Relaxed crystal structures

Na4CoO3 (Cc), relaxed in r2SCAN:
{"group": "Cc", "cell": {"a": 10.895, "b": 5.703, "c": 8.125, "beta": 114.12}, "sites": [["Na", "4a", 0, 0.1583, 0], ["Na", "4a", 0.103, 0.2911, 0.7225], ["Na", "4a", 0.1805, 0.1678, 0.406], ["Na", "4a", 0.404, 0.1583, 0.8196], ["Co", "4a", 0.2759, 0.3492, 0.1219], ["O", "4a", 0.1072, 0.4939, 0.981], ["O", "4a", 0.2234, 0.0522, 0.1624], ["O", "4a", 0.4367, 0.4919, 0.2085]]}

Na3CoO4 (Pmn21), relaxed in r2SCAN:
{"group": "Pmn2_1", "cell": {"a": 7.012, "b": 6.031, "c": 5.473}, "sites": [["Na", "4b", 0.243, 0.3222, 0.986], ["Na", "2a", 0.5, 0.8519, 0.9825], ["Co", "2a", 0, 0.8192, -0.0038], ["O", "4b", 0.1994, 0.6887, 0.8992], ["O", "2a", 0, 0.0857, 0.9028], ["O", "2a", 0.5, 0.1875, 0.8031]]}

Na3CoO4 (I-42m), relaxed in r2SCAN:
{"group": "I-42m", "cell": {"a": 5.489, "c": 7.181}, "sites": [["Co", "2a", 0, 0, 0], ["Na", "2b", 0, 0, 0.5], ["Na", "4d", 0, 0.5, 0.25], ["O", "8i", 0.2028, 0.2028, 0.0998]]}

Na2CoVO4 (Pc), relaxed in r2SCAN:
{"group": "Pn", "cell": {"a": 6.995, "b": 5.732, "c": 5.352, "beta": 90.17}, "sites": [["Na", "2a", 0.625, 0.8347, 0.01], ["Na", "2a", 0.8809, 0.3264, 0.0076], ["Co", "2a", 0.1305, 0.8131, 0.0183], ["V", "2a", 0.3757, 0.3189, 0.0222], ["O", "2a", 0.0844, 0.7947, 0.3746], ["O", "2a", 0.4024, 0.3008, 0.353], ["O", "2a", 0.1735, 0.1427, 0.9385], ["O", "2a", 0.3553, 0.6216, 0.9456]]}

Na3CoO4 (P-1), relaxed in r2SCAN:
{"group": "P-1", "cell": {"a": 5.138, "b": 5.658, "c": 6.334, "alpha": 88.56, "beta": 89.66, "gamma": 70.24}, "sites": [["Na", "2i", 0.2314, 0.0178, 0.1275], ["Na", "2i", 0.2507, 0.0071, 0.6131], ["Na", "2i", 0.2535, 0.4955, 0.8839], ["Co", "2i", 0.2512, 0.508, 0.3782], ["O", "2i", 0.0102, 0.677, 0.5939], ["O", "2i", 0.0417, 0.7239, 0.1718], ["O", "2i", 0.4411, 0.2913, 0.1935], ["O", "2i", 0.4852, 0.6923, 0.3989]]}

Na2LiCoO4 (P-1), relaxed in r2SCAN:
{"group": "P-1", "cell": {"a": 5.022, "b": 5.553, "c": 5.884, "alpha": 89.74, "beta": 89.37, "gamma": 70.92}, "sites": [["Na", "2i", 0.245, 0.0005, 0.1142], ["Na", "2i", 0.2472, 0.007, 0.6187], ["Li", "2i", 0.2387, 0.4958, 0.8814], ["Co", "2i", 0.2547, 0.5016, 0.3669], ["O", "2i", 0.0146, 0.6808, 0.6076], ["O", "2i", 0.036, 0.7065, 0.1509], ["O", "2i", 0.4565, 0.291, 0.1638], ["O", "2i", 0.4957, 0.6913, 0.3893]]}

Na2CoMnO4 (Imma), relaxed in r2SCAN:
{"group": "Imma", "cell": {"a": 6.111, "b": 5.943, "c": 8.837}, "sites": [["Mn", "4a", 0, 0, 0], ["Co", "4c", 0.25, 0.25, 0.25], ["Na", "4b", 0, 0, 0.5], ["Na", "4d", 0.25, 0.25, 0.75], ["O", "8h", 0, 0.0243, 0.2174], ["O", "8i", 0.2082, 0.25, 0.0023]]}

Na2NiMnO4 (Imma), relaxed in r2SCAN:
{"group": "Imma", "cell": {"a": 6.185, "b": 5.912, "c": 8.611}, "sites": [["Mn", "4a", 0, 0, 0], ["Ni", "4c", 0.25, 0.25, 0.25], ["Na", "4b", 0, 0, 0.5], ["Na", "4d", 0.25, 0.25, 0.75], ["O", "8h", 0, 0.0223, 0.2211], ["O", "8i", 0.2068, 0.25, 0.0061]]}

Na2CoIrO4 (Imma), relaxed in r2SCAN:
{"group": "Imma", "cell": {"a": 5.907, "b": 6.335, "c": 8.636}, "sites": [["Ir", "4a", 0, 0, 0], ["Co", "4c", 0.25, 0.25, 0.25], ["Na", "4b", 0, 0, 0.5], ["Na", "4d", 0.25, 0.25, 0.75], ["O", "8h", 0, 0.0464, 0.2385], ["O", "8i", 0.223, 0.25, 0.026]]}

Na2CoFeO4 (P2/m), relaxed in r2SCAN:
{"group": "P2/m", "cell": {"a": 5.099, "b": 2.955, "c": 5.542, "beta": 107.94}, "sites": [["Fe", "1a", 0, 0, 0], ["Co", "1e", 0.5, 0.5, 0], ["Na", "1f", 0, 0.5, 0.5], ["Na", "1g", 0.5, 0, 0.5], ["O", "2m", 0.2794, 0, 0.8063], ["O", "2n", 0.7558, 0.5, 0.7983]]}

RbNa2CoO2 (I4/mmm), relaxed in r2SCAN:
{"group": "I4/mmm", "cell": {"a": 4.652, "c": 9.398}, "sites": [["Co", "2a", 0, 0, 0], ["Rb", "2b", 0, 0, 0.5], ["Na", "4d", 0, 0.5, 0.25], ["O", "4e", 0, 0, 0.186]]}

Na2CoTiO4 (Pc), relaxed in r2SCAN:
{"group": "Pn", "cell": {"a": 7.125, "b": 5.754, "c": 5.347, "beta": 90.04}, "sites": [["Na", "2a", 0.625, 0.8294, 0.01], ["Na", "2a", 0.8814, 0.3239, 0.0093], ["Co", "2a", 0.1327, 0.8204, 0.0227], ["Ti", "2a", 0.3783, 0.3196, 0.0261], ["O", "2a", 0.0897, 0.7962, 0.383], ["O", "2a", 0.4063, 0.2999, 0.3634], ["O", "2a", 0.1698, 0.1494, 0.9422], ["O", "2a", 0.3499, 0.6266, 0.9426]]}
